Relaxed structures from a DFT study of Mg at the Σ13 (510)[001] symmetric tilt grain boundary in fcc Cu

They can include metastable forms and reference structures, such as a clean host or a free molecule. Learned potentials proposed many of the starting structures, and made any amorphous part.

A periodic cell (203 Cu and 1 Mg atoms), relaxed in r2SCAN with the first 36 atoms held:
204
Lattice="10.727 0 0 0 9.1162 0 0 0 24.288" pbc="T T T"
Cu 2.682 0.606 0
Cu 6.257 0.606 0
Cu 9.833 0.606 0
Cu 0.894 4.289 0
Cu 4.47 4.289 0
Cu 8.045 4.289 0
Cu 2.682 6.128 0
Cu 6.257 6.128 0
Cu 9.833 6.128 0
Cu 0.894 7.963 0
Cu 4.47 7.963 0
Cu 8.045 7.963 0
Cu 2.682 2.718 1.156
Cu 6.257 2.718 1.156
Cu 9.833 2.718 1.156
Cu 0.894 0.916 1.518
Cu 4.47 0.916 1.518
Cu 8.045 0.916 1.518
Cu 2.682 8.123 1.769
Cu 6.257 8.123 1.769
Cu 9.833 8.123 1.769
Cu 0.894 6.397 1.901
Cu 4.47 6.397 1.901
Cu 8.045 6.397 1.901
Cu 0.894 6.397 22.387
Cu 4.47 6.397 22.387
Cu 8.045 6.397 22.387
Cu 2.682 8.123 22.519
Cu 6.257 8.123 22.519
Cu 9.833 8.123 22.519
Cu 0.894 0.916 22.77
Cu 4.47 0.916 22.77
Cu 8.045 0.916 22.77
Cu 2.682 2.718 23.132
Cu 6.257 2.718 23.132
Cu 9.833 2.718 23.132
Cu 2.683 4.811 2.241
Cu 6.258 4.81 2.242
Cu 9.834 4.811 2.241
Cu 0.896 3.08 2.741
Cu 4.47 3.08 2.742
Cu 8.046 3.08 2.742
Cu 2.683 1.213 3.15
Cu 6.257 1.214 3.151
Cu 9.835 1.213 3.151
Cu 0.897 8.514 3.484
Cu 4.47 8.514 3.484
Cu 8.047 8.514 3.483
Cu 2.683 6.785 3.806
Cu 6.257 6.786 3.805
Cu 9.836 6.786 3.805
Cu 0.899 5.115 4.107
Cu 4.469 5.115 4.108
Cu 8.048 5.116 4.107
Cu 2.684 3.38 4.446
Cu 6.257 3.381 4.442
Cu 9.839 3.381 4.442
Cu 0.9 1.588 4.822
Cu 4.469 1.588 4.822
Cu 8.048 1.586 4.818
Cu 2.685 8.915 5.208
Cu 6.257 8.914 5.205
Cu 9.84 8.914 5.205
Cu 0.902 7.156 5.587
Cu 4.47 7.156 5.587
Cu 8.05 7.158 5.581
Cu 2.686 5.417 5.922
Cu 6.256 5.417 5.914
Cu 9.843 5.417 5.914
Cu 0.901 3.692 6.22
Cu 4.471 3.692 6.22
Cu 8.05 3.686 6.207
Cu 6.259 1.953 6.541
Cu 9.84 1.953 6.54
Cu 2.687 1.955 6.553
Cu 0.904 0.198 6.923
Cu 4.47 0.197 6.922
Cu 8.051 0.198 6.914
Cu 2.688 7.52 7.313
Cu 6.259 7.527 7.3
Cu 9.843 7.527 7.301
Cu 0.903 5.73 7.696
Cu 4.473 5.73 7.696
Cu 8.052 5.724 7.662
Cu 2.688 4.001 8.04
Cu 6.267 3.989 8.02
Cu 9.836 3.989 8.02
Cu 0.902 2.322 8.331
Cu 4.476 2.322 8.332
Cu 8.053 2.319 8.322
Cu 6.265 0.596 8.637
Cu 9.84 0.596 8.637
Cu 2.69 0.584 8.657
Cu 0.904 7.902 8.981
Cu 4.477 7.903 8.981
Cu 8.053 7.893 8.964
Cu 2.689 6.037 9.42
Cu 6.293 6.038 9.36
Cu 9.813 6.037 9.361
Cu 0.88 4.303 9.896
Cu 4.5 4.303 9.896
Cu 8.053 4.295 9.888
Cu 2.69 2.693 10.221
Cu 6.275 2.698 10.229
Cu 9.832 2.698 10.229
Cu 0.897 0.976 10.367
Cu 4.486 0.977 10.368
Cu 8.055 0.978 10.362
Cu 6.287 8.214 10.605
Cu 9.822 8.213 10.604
Cu 2.692 8.177 10.651
Cu 0.814 6.428 10.97
Cu 4.567 6.428 10.969
Cu 8.053 6.385 10.987
Cu 2.692 1.148 12.148
Cu 6.3 1.133 12.148
Cu 9.811 1.133 12.148
Cu 0.846 2.9 12.144
Cu 4.537 2.9 12.146
Cu 8.056 2.987 12.146
Cu 6.248 4.802 12.13
Cu 9.861 4.804 12.13
Mg 2.692 4.851 12.143
Cu 0.881 8.516 12.148
Cu 4.504 8.516 12.149
Cu 8.056 8.489 12.149
Cu 0.811 6.426 13.32
Cu 4.574 6.427 13.32
Cu 8.056 6.383 13.303
Cu 2.693 8.175 13.644
Cu 6.29 8.213 13.692
Cu 9.823 8.212 13.692
Cu 0.897 0.977 13.927
Cu 4.487 0.978 13.928
Cu 8.056 0.979 13.934
Cu 2.692 2.695 14.07
Cu 6.278 2.701 14.06
Cu 9.834 2.701 14.06
Cu 0.883 4.304 14.394
Cu 4.503 4.304 14.395
Cu 8.057 4.296 14.404
Cu 2.692 6.036 14.87
Cu 6.297 6.037 14.934
Cu 9.815 6.037 14.933
Cu 0.905 7.902 15.31
Cu 4.478 7.903 15.31
Cu 8.055 7.892 15.329
Cu 2.69 0.584 15.634
Cu 6.266 0.597 15.655
Cu 9.841 0.597 15.655
Cu 0.902 2.324 15.96
Cu 4.476 2.324 15.961
Cu 8.053 2.321 15.97
Cu 2.69 4 16.252
Cu 6.269 3.988 16.272
Cu 9.839 3.988 16.272
Cu 0.905 5.731 16.596
Cu 4.474 5.731 16.595
Cu 8.054 5.724 16.631
Cu 2.689 7.52 16.976
Cu 6.261 7.527 16.989
Cu 9.846 7.527 16.99
Cu 0.905 0.199 17.368
Cu 4.471 0.199 17.368
Cu 8.051 0.2 17.377
Cu 2.687 1.954 17.738
Cu 6.26 1.952 17.751
Cu 9.841 1.952 17.751
Cu 0.902 3.691 18.073
Cu 4.471 3.691 18.073
Cu 8.05 3.686 18.086
Cu 2.687 5.418 18.367
Cu 6.257 5.418 18.374
Cu 9.845 5.418 18.375
Cu 0.903 7.157 18.703
Cu 4.47 7.157 18.702
Cu 8.05 7.16 18.708
Cu 2.686 8.913 19.082
Cu 6.258 8.913 19.086
Cu 9.841 8.913 19.086
Cu 0.9 1.587 19.47
Cu 4.469 1.588 19.47
Cu 8.048 1.586 19.474
Cu 2.684 3.38 19.843
Cu 6.257 3.381 19.847
Cu 9.839 3.381 19.847
Cu 0.899 5.116 20.182
Cu 4.469 5.116 20.181
Cu 8.047 5.117 20.181
Cu 2.685 6.784 20.483
Cu 6.258 6.785 20.484
Cu 9.838 6.785 20.484
Cu 0.898 8.514 20.806
Cu 4.47 8.514 20.805
Cu 8.047 8.514 20.806
Cu 2.683 1.213 21.139
Cu 6.257 1.213 21.138
Cu 9.835 1.213 21.139
Cu 0.896 3.08 21.546
Cu 4.469 3.08 21.546
Cu 8.046 3.08 21.546
Cu 2.681 4.81 22.049
Cu 6.256 4.81 22.048
Cu 9.832 4.81 22.048

A periodic cell (203 Cu and 1 Mg atoms), relaxed in r2SCAN with the first 36 atoms held:
204
Lattice="10.727 0 0 0 9.1162 0 0 0 24.288" pbc="T T T"
Cu 2.682 0.606 0
Cu 6.257 0.606 0
Cu 9.833 0.606 0
Cu 0.894 4.289 0
Cu 4.47 4.289 0
Cu 8.045 4.289 0
Cu 2.682 6.128 0
Cu 6.257 6.128 0
Cu 9.833 6.128 0
Cu 0.894 7.963 0
Cu 4.47 7.963 0
Cu 8.045 7.963 0
Cu 2.682 2.718 1.156
Cu 6.257 2.718 1.156
Cu 9.833 2.718 1.156
Cu 0.894 0.916 1.518
Cu 4.47 0.916 1.518
Cu 8.045 0.916 1.518
Cu 2.682 8.123 1.769
Cu 6.257 8.123 1.769
Cu 9.833 8.123 1.769
Cu 0.894 6.397 1.901
Cu 4.47 6.397 1.901
Cu 8.045 6.397 1.901
Cu 0.894 6.397 22.387
Cu 4.47 6.397 22.387
Cu 8.045 6.397 22.387
Cu 2.682 8.123 22.519
Cu 6.257 8.123 22.519
Cu 9.833 8.123 22.519
Cu 0.894 0.916 22.77
Cu 4.47 0.916 22.77
Cu 8.045 0.916 22.77
Cu 2.682 2.718 23.132
Cu 6.257 2.718 23.132
Cu 9.833 2.718 23.132
Cu 2.682 4.809 2.239
Cu 6.258 4.809 2.237
Cu 9.834 4.809 2.239
Cu 0.895 3.074 2.744
Cu 4.47 3.076 2.74
Cu 8.047 3.076 2.74
Cu 6.259 1.209 3.149
Cu 2.682 1.209 3.15
Cu 9.834 1.209 3.15
Cu 0.895 8.511 3.479
Cu 4.471 8.51 3.482
Cu 8.046 8.51 3.482
Cu 2.684 6.782 3.799
Cu 6.259 6.782 3.801
Cu 9.833 6.782 3.799
Cu 0.896 5.11 4.102
Cu 4.473 5.111 4.1
Cu 8.046 5.111 4.1
Cu 2.685 3.372 4.441
Cu 6.26 3.374 4.435
Cu 9.834 3.372 4.441
Cu 0.896 1.574 4.824
Cu 4.473 1.577 4.817
Cu 8.048 1.577 4.817
Cu 2.686 8.903 5.204
Cu 6.261 8.905 5.205
Cu 9.835 8.903 5.204
Cu 8.046 7.15 5.581
Cu 0.897 7.152 5.57
Cu 4.476 7.15 5.581
Cu 2.691 5.414 5.9
Cu 6.262 5.412 5.909
Cu 9.831 5.414 5.9
Cu 0.898 3.68 6.205
Cu 4.48 3.682 6.202
Cu 8.043 3.682 6.203
Cu 2.689 1.934 6.54
Cu 6.262 1.942 6.536
Cu 9.834 1.934 6.541
Cu 0.899 0.169 6.926
Cu 4.477 0.182 6.92
Cu 8.048 0.182 6.921
Cu 2.689 7.511 7.303
Cu 6.263 7.514 7.31
Cu 9.837 7.51 7.305
Cu 0.899 5.738 7.645
Cu 4.482 5.722 7.679
Cu 8.045 5.723 7.682
Cu 2.705 3.988 7.987
Cu 6.263 3.987 8.02
Cu 9.822 3.988 7.986
Cu 0.901 2.284 8.301
Cu 4.486 2.309 8.313
Cu 8.043 2.31 8.314
Cu 2.693 0.559 8.644
Cu 6.264 0.586 8.642
Cu 9.836 0.559 8.645
Cu 0.902 7.856 9.003
Cu 4.476 7.882 8.983
Cu 8.054 7.882 8.984
Cu 2.694 6.025 9.378
Cu 6.262 6.021 9.393
Cu 9.836 6.022 9.385
Cu 0.901 4.3 9.713
Cu 4.471 4.296 9.888
Cu 8.057 4.296 9.889
Cu 2.698 2.672 10.152
Cu 6.265 2.712 10.233
Cu 9.832 2.674 10.154
Cu 0.902 0.945 10.357
Cu 4.483 0.977 10.361
Cu 8.049 0.978 10.361
Cu 2.695 8.166 10.637
Cu 6.266 8.199 10.608
Cu 9.84 8.163 10.638
Cu 0.908 6.289 11.012
Cu 4.485 6.392 10.994
Cu 8.038 6.394 10.992
Cu 2.701 1.129 12.139
Cu 9.833 1.128 12.138
Cu 6.268 1.169 12.138
Cu 4.435 2.979 12.135
Cu 8.098 2.981 12.134
Mg 0.905 3.159 12.113
Cu 6.263 4.779 12.063
Cu 0.905 8.471 12.147
Cu 4.501 8.513 12.143
Cu 8.034 8.512 12.142
Cu 9.683 4.982 12.326
Cu 2.853 4.98 12.355
Cu 0.904 6.372 13.326
Cu 4.607 6.439 13.326
Cu 7.934 6.436 13.324
Cu 2.71 8.182 13.659
Cu 9.827 8.181 13.658
Cu 6.269 8.261 13.706
Cu 0.905 0.968 13.919
Cu 4.48 0.993 13.923
Cu 8.056 0.994 13.922
Cu 6.268 2.715 14.044
Cu 2.708 2.711 14.098
Cu 9.83 2.711 14.097
Cu 4.504 4.319 14.397
Cu 8.037 4.317 14.394
Cu 0.907 4.328 14.51
Cu 2.731 6.042 14.89
Cu 9.804 6.04 14.888
Cu 6.27 6.065 14.988
Cu 0.903 7.895 15.296
Cu 4.483 7.915 15.33
Cu 8.053 7.914 15.329
Cu 2.692 0.591 15.638
Cu 9.84 0.591 15.637
Cu 6.267 0.62 15.663
Cu 0.902 2.317 15.965
Cu 4.481 2.331 15.969
Cu 8.05 2.331 15.969
Cu 2.7 4.005 16.285
Cu 6.267 3.993 16.272
Cu 9.833 4.006 16.284
Cu 4.473 5.737 16.629
Cu 8.059 5.737 16.629
Cu 0.901 5.754 16.612
Cu 2.687 7.529 16.98
Cu 6.266 7.547 17.009
Cu 9.844 7.529 16.98
Cu 0.9 0.197 17.362
Cu 4.472 0.21 17.378
Cu 8.056 0.209 17.378
Cu 2.686 1.954 17.745
Cu 9.84 1.954 17.745
Cu 6.264 1.959 17.762
Cu 0.899 3.696 18.075
Cu 4.476 3.693 18.085
Cu 8.051 3.693 18.086
Cu 2.684 5.426 18.381
Cu 6.263 5.424 18.378
Cu 9.843 5.426 18.381
Cu 0.899 7.165 18.711
Cu 4.471 7.167 18.712
Cu 8.055 7.166 18.712
Cu 2.683 8.916 19.085
Cu 6.262 8.922 19.094
Cu 9.841 8.916 19.085
Cu 0.897 1.589 19.467
Cu 4.469 1.591 19.478
Cu 8.052 1.591 19.478
Cu 2.682 3.383 19.846
Cu 9.838 3.383 19.846
Cu 6.26 3.386 19.852
Cu 0.896 5.118 20.185
Cu 4.47 5.12 20.184
Cu 8.049 5.12 20.185
Cu 2.683 6.787 20.488
Cu 6.26 6.787 20.486
Cu 9.837 6.788 20.488
Cu 0.896 8.517 20.809
Cu 4.47 8.517 20.808
Cu 8.049 8.517 20.809
Cu 2.681 1.215 21.14
Cu 6.259 1.217 21.142
Cu 9.837 1.215 21.14
Cu 0.895 3.081 21.547
Cu 4.468 3.083 21.548
Cu 8.047 3.083 21.548
Cu 2.68 4.811 22.051
Cu 6.256 4.811 22.051
Cu 9.833 4.811 22.05

A periodic cell (204 Cu and 1 Mg atoms), relaxed in r2SCAN with the first 36 atoms held:
205
Lattice="10.727 0 0 0 9.1162 0 0 0 24.288" pbc="T T T"
Cu 2.682 0.606 0
Cu 6.257 0.606 0
Cu 9.833 0.606 0
Cu 0.894 4.289 0
Cu 4.47 4.289 0
Cu 8.045 4.289 0
Cu 2.682 6.128 0
Cu 6.257 6.128 0
Cu 9.833 6.128 0
Cu 0.894 7.963 0
Cu 4.47 7.963 0
Cu 8.045 7.963 0
Cu 2.682 2.718 1.156
Cu 6.257 2.718 1.156
Cu 9.833 2.718 1.156
Cu 0.894 0.916 1.518
Cu 4.47 0.916 1.518
Cu 8.045 0.916 1.518
Cu 2.682 8.123 1.769
Cu 6.257 8.123 1.769
Cu 9.833 8.123 1.769
Cu 0.894 6.397 1.901
Cu 4.47 6.397 1.901
Cu 8.045 6.397 1.901
Cu 0.894 6.397 22.387
Cu 4.47 6.397 22.387
Cu 8.045 6.397 22.387
Cu 2.682 8.123 22.519
Cu 6.257 8.123 22.519
Cu 9.833 8.123 22.519
Cu 0.894 0.916 22.77
Cu 4.47 0.916 22.77
Cu 8.045 0.916 22.77
Cu 2.682 2.718 23.132
Cu 6.257 2.718 23.132
Cu 9.833 2.718 23.132
Cu 2.682 4.814 2.228
Cu 6.258 4.812 2.234
Cu 9.834 4.812 2.233
Cu 0.896 3.082 2.731
Cu 4.469 3.082 2.732
Cu 8.046 3.082 2.733
Cu 2.683 1.211 3.146
Cu 6.256 1.212 3.142
Cu 9.836 1.212 3.142
Cu 0.9 8.51 3.481
Cu 4.466 8.511 3.48
Cu 8.047 8.509 3.473
Cu 2.683 6.783 3.803
Cu 6.253 6.782 3.798
Cu 9.84 6.782 3.798
Cu 0.901 5.114 4.096
Cu 4.466 5.114 4.097
Cu 8.048 5.114 4.097
Cu 2.683 3.388 4.425
Cu 6.256 3.38 4.426
Cu 9.839 3.38 4.426
Cu 0.898 1.589 4.805
Cu 4.471 1.588 4.805
Cu 8.048 1.582 4.798
Cu 2.685 8.91 5.207
Cu 6.258 8.908 5.185
Cu 9.84 8.908 5.185
Cu 0.908 7.146 5.584
Cu 4.462 7.146 5.582
Cu 8.05 7.15 5.558
Cu 2.684 5.412 5.919
Cu 6.248 5.411 5.899
Cu 9.852 5.41 5.899
Cu 0.899 3.696 6.204
Cu 4.472 3.695 6.202
Cu 8.049 3.677 6.183
Cu 6.264 1.947 6.516
Cu 9.835 1.947 6.516
Cu 2.686 1.978 6.508
Cu 0.893 0.19 6.893
Cu 4.481 0.189 6.894
Cu 8.05 0.188 6.887
Cu 2.688 7.505 7.329
Cu 6.263 7.517 7.269
Cu 9.838 7.516 7.271
Cu 8.051 5.711 7.614
Cu 0.913 5.72 7.711
Cu 4.461 5.719 7.706
Cu 2.687 4.006 8.043
Cu 6.275 3.977 7.997
Cu 9.827 3.979 7.998
Cu 0.883 2.316 8.292
Cu 4.492 2.316 8.292
Cu 8.053 2.304 8.303
Cu 2.689 0.627 8.544
Cu 6.274 0.581 8.608
Cu 9.83 0.579 8.608
Cu 8.052 7.881 8.939
Cu 0.875 7.891 8.955
Cu 4.505 7.888 8.96
Cu 6.324 6.03 9.306
Cu 9.776 6.028 9.315
Cu 2.696 6.044 9.512
Cu 0.862 4.255 9.878
Cu 4.517 4.255 9.877
Cu 8.051 4.287 9.877
Cu 2.689 2.633 10.146
Cu 6.308 2.668 10.21
Cu 9.798 2.668 10.208
Cu 8.054 0.936 10.341
Cu 0.863 0.98 10.341
Cu 4.519 0.981 10.342
Cu 2.691 8.398 10.467
Cu 6.289 8.205 10.595
Cu 9.82 8.203 10.595
Cu 0.703 6.368 10.95
Cu 4.693 6.358 10.964
Cu 8.042 6.376 10.978
Cu 6.322 1.078 12.149
Cu 9.791 1.077 12.147
Cu 2.692 1.214 12.146
Cu 0.733 2.837 12.143
Cu 4.652 2.838 12.146
Cu 8.057 2.91 12.146
Mg 2.694 4.444 12.143
Cu 6.345 4.746 12.15
Cu 9.769 4.747 12.095
Cu 4.47 8.509 12.15
Cu 8.057 8.458 12.149
Cu 2.693 6.821 12.152
Cu 0.916 8.508 12.151
Cu 0.68 6.356 13.323
Cu 4.692 6.363 13.338
Cu 8.07 6.373 13.31
Cu 6.294 8.202 13.702
Cu 9.822 8.206 13.703
Cu 2.694 8.401 13.829
Cu 8.057 0.938 13.955
Cu 0.865 0.982 13.954
Cu 4.522 0.984 13.954
Cu 2.692 2.636 14.143
Cu 6.313 2.674 14.08
Cu 9.803 2.671 14.079
Cu 0.867 4.257 14.415
Cu 4.519 4.257 14.414
Cu 8.061 4.288 14.415
Cu 2.687 6.046 14.772
Cu 6.337 6.027 14.98
Cu 9.784 6.032 14.99
Cu 0.877 7.887 15.332
Cu 4.508 7.892 15.334
Cu 8.056 7.881 15.355
Cu 2.691 0.63 15.749
Cu 6.276 0.583 15.683
Cu 9.833 0.582 15.685
Cu 0.886 2.318 16.001
Cu 4.494 2.319 16.001
Cu 8.055 2.308 15.989
Cu 2.69 4.008 16.247
Cu 6.278 3.978 16.294
Cu 9.832 3.977 16.294
Cu 0.918 5.721 16.585
Cu 4.464 5.722 16.578
Cu 8.055 5.711 16.681
Cu 2.69 7.506 16.959
Cu 6.266 7.517 17.019
Cu 9.842 7.519 17.022
Cu 0.895 0.191 17.398
Cu 4.483 0.192 17.398
Cu 8.052 0.191 17.404
Cu 6.266 1.947 17.776
Cu 9.837 1.946 17.777
Cu 2.688 1.979 17.784
Cu 0.901 3.696 18.089
Cu 4.474 3.697 18.088
Cu 8.051 3.677 18.11
Cu 2.689 5.413 18.37
Cu 6.248 5.412 18.388
Cu 9.855 5.411 18.39
Cu 0.912 7.147 18.707
Cu 4.464 7.147 18.705
Cu 8.05 7.153 18.731
Cu 2.687 8.909 19.083
Cu 6.258 8.907 19.105
Cu 9.841 8.907 19.106
Cu 0.899 1.589 19.487
Cu 4.471 1.589 19.486
Cu 8.048 1.582 19.495
Cu 2.685 3.389 19.866
Cu 6.256 3.381 19.863
Cu 9.839 3.381 19.864
Cu 0.902 5.115 20.193
Cu 4.467 5.115 20.192
Cu 8.047 5.115 20.191
Cu 2.686 6.783 20.487
Cu 6.255 6.781 20.491
Cu 9.841 6.781 20.491
Cu 0.901 8.511 20.809
Cu 4.467 8.511 20.809
Cu 8.047 8.51 20.817
Cu 2.683 1.211 21.143
Cu 6.256 1.211 21.147
Cu 9.837 1.212 21.148
Cu 0.896 3.083 21.556
Cu 4.469 3.083 21.556
Cu 8.045 3.083 21.555
Cu 2.681 4.814 22.062
Cu 6.256 4.811 22.056
Cu 9.832 4.811 22.056

A periodic cell (203 Cu and 1 Mg atoms), relaxed in r2SCAN with the first 36 atoms held:
204
Lattice="10.727 0 0 0 9.1162 0 0 0 24.288" pbc="T T T"
Cu 2.682 0.606 0
Cu 6.257 0.606 0
Cu 9.833 0.606 0
Cu 0.894 4.289 0
Cu 4.47 4.289 0
Cu 8.045 4.289 0
Cu 2.682 6.128 0
Cu 6.257 6.128 0
Cu 9.833 6.128 0
Cu 0.894 7.963 0
Cu 4.47 7.963 0
Cu 8.045 7.963 0
Cu 2.682 2.718 1.156
Cu 6.257 2.718 1.156
Cu 9.833 2.718 1.156
Cu 0.894 0.916 1.518
Cu 4.47 0.916 1.518
Cu 8.045 0.916 1.518
Cu 2.682 8.123 1.769
Cu 6.257 8.123 1.769
Cu 9.833 8.123 1.769
Cu 0.894 6.397 1.901
Cu 4.47 6.397 1.901
Cu 8.045 6.397 1.901
Cu 0.894 6.397 22.387
Cu 4.47 6.397 22.387
Cu 8.045 6.397 22.387
Cu 2.682 8.123 22.519
Cu 6.257 8.123 22.519
Cu 9.833 8.123 22.519
Cu 0.894 0.916 22.77
Cu 4.47 0.916 22.77
Cu 8.045 0.916 22.77
Cu 2.682 2.718 23.132
Cu 6.257 2.718 23.132
Cu 9.833 2.718 23.132
Cu 2.682 4.809 2.242
Cu 6.257 4.81 2.24
Cu 9.834 4.81 2.24
Cu 0.897 3.077 2.745
Cu 4.469 3.077 2.745
Cu 8.046 3.079 2.741
Cu 9.837 1.213 3.15
Cu 2.683 1.213 3.153
Cu 6.256 1.213 3.15
Cu 0.897 8.515 3.484
Cu 4.469 8.515 3.484
Cu 8.046 8.515 3.482
Cu 2.683 6.788 3.8
Cu 6.257 6.787 3.802
Cu 9.836 6.787 3.801
Cu 0.896 5.116 4.105
Cu 4.472 5.115 4.105
Cu 8.047 5.116 4.101
Cu 2.684 3.377 4.45
Cu 6.26 3.379 4.441
Cu 9.835 3.379 4.441
Cu 0.898 1.583 4.828
Cu 4.47 1.583 4.828
Cu 8.048 1.582 4.815
Cu 2.685 8.912 5.213
Cu 6.258 8.914 5.205
Cu 9.839 8.914 5.205
Cu 0.899 7.159 5.583
Cu 4.473 7.159 5.584
Cu 8.049 7.162 5.577
Cu 2.686 5.425 5.899
Cu 6.265 5.422 5.907
Cu 9.834 5.422 5.906
Cu 0.889 3.69 6.21
Cu 4.483 3.69 6.211
Cu 8.05 3.687 6.205
Cu 6.27 1.946 6.542
Cu 9.83 1.946 6.542
Cu 2.686 1.949 6.559
Cu 0.9 0.191 6.933
Cu 4.474 0.191 6.933
Cu 8.05 0.195 6.921
Cu 2.688 7.511 7.316
Cu 6.264 7.531 7.302
Cu 9.838 7.531 7.302
Cu 0.888 5.735 7.676
Cu 4.487 5.736 7.676
Cu 8.052 5.743 7.67
Cu 2.687 4.011 7.976
Cu 6.296 4 8.009
Cu 9.807 3.999 8.009
Cu 0.879 2.322 8.322
Cu 4.499 2.323 8.322
Cu 8.052 2.31 8.337
Cu 2.689 0.582 8.655
Cu 6.265 0.584 8.654
Cu 9.839 0.584 8.654
Cu 0.904 7.881 8.995
Cu 4.476 7.882 8.995
Cu 8.053 7.911 8.988
Cu 2.689 5.99 9.401
Cu 6.293 6.076 9.376
Cu 9.812 6.074 9.377
Cu 0.765 4.35 9.834
Cu 4.615 4.351 9.835
Cu 8.053 4.301 9.904
Cu 6.275 2.684 10.244
Cu 9.832 2.685 10.244
Mg 2.69 2.848 10.323
Cu 0.886 0.956 10.383
Cu 4.497 0.957 10.383
Cu 8.055 0.971 10.383
Cu 2.692 8.188 10.633
Cu 6.268 8.189 10.643
Cu 9.843 8.187 10.643
Cu 0.915 6.373 11.007
Cu 4.465 6.374 11.007
Cu 8.053 6.399 10.996
Cu 6.304 4.834 12.118
Cu 9.805 4.833 12.114
Cu 2.692 1.114 12.194
Cu 6.272 1.137 12.166
Cu 9.838 1.137 12.166
Cu 0.832 3.004 12.207
Cu 4.553 3.004 12.207
Cu 8.055 2.967 12.159
Cu 0.904 8.489 12.165
Cu 4.481 8.49 12.165
Cu 8.056 8.501 12.161
Cu 2.693 4.849 12.4
Cu 0.862 6.388 13.323
Cu 4.524 6.389 13.324
Cu 8.057 6.391 13.312
Cu 2.693 8.161 13.681
Cu 6.275 8.192 13.685
Cu 9.838 8.192 13.684
Cu 0.897 0.98 13.933
Cu 4.487 0.979 13.934
Cu 8.056 0.973 13.939
Cu 2.693 2.718 14.049
Cu 6.285 2.698 14.085
Cu 9.827 2.699 14.085
Cu 0.89 4.299 14.425
Cu 4.497 4.3 14.425
Cu 8.057 4.301 14.405
Cu 2.692 6.018 14.895
Cu 6.285 6.032 14.925
Cu 9.828 6.032 14.925
Cu 0.901 7.893 15.315
Cu 4.482 7.893 15.315
Cu 8.055 7.891 15.323
Cu 2.69 0.591 15.636
Cu 6.268 0.589 15.655
Cu 9.841 0.589 15.654
Cu 0.902 2.319 15.969
Cu 4.477 2.319 15.969
Cu 8.053 2.319 15.977
Cu 2.69 3.987 16.273
Cu 6.269 3.989 16.279
Cu 9.839 3.989 16.279
Cu 0.903 5.728 16.609
Cu 4.477 5.728 16.609
Cu 8.054 5.725 16.624
Cu 2.69 7.519 16.977
Cu 6.265 7.522 16.99
Cu 9.842 7.522 16.99
Cu 0.904 0.194 17.37
Cu 4.473 0.194 17.37
Cu 8.052 0.194 17.376
Cu 2.687 1.946 17.746
Cu 6.261 1.947 17.754
Cu 9.841 1.947 17.753
Cu 0.9 3.687 18.08
Cu 4.474 3.687 18.08
Cu 8.05 3.685 18.087
Cu 2.688 5.417 18.374
Cu 6.261 5.416 18.379
Cu 9.841 5.417 18.379
Cu 0.902 7.156 18.706
Cu 4.473 7.156 18.706
Cu 8.05 7.157 18.71
Cu 2.686 8.909 19.084
Cu 6.26 8.91 19.087
Cu 9.839 8.91 19.087
Cu 0.899 1.584 19.472
Cu 4.471 1.584 19.472
Cu 8.048 1.583 19.475
Cu 2.684 3.378 19.846
Cu 6.259 3.378 19.849
Cu 9.837 3.378 19.849
Cu 0.897 5.115 20.184
Cu 4.47 5.115 20.184
Cu 8.047 5.115 20.185
Cu 2.684 6.783 20.485
Cu 6.259 6.783 20.486
Cu 9.837 6.783 20.486
Cu 0.897 8.512 20.807
Cu 4.471 8.512 20.806
Cu 8.047 8.513 20.808
Cu 2.683 1.211 21.14
Cu 6.258 1.212 21.139
Cu 9.835 1.211 21.139
Cu 0.895 3.079 21.547
Cu 4.469 3.079 21.547
Cu 8.046 3.079 21.547
Cu 2.681 4.81 22.051
Cu 6.256 4.809 22.05
Cu 9.832 4.81 22.051
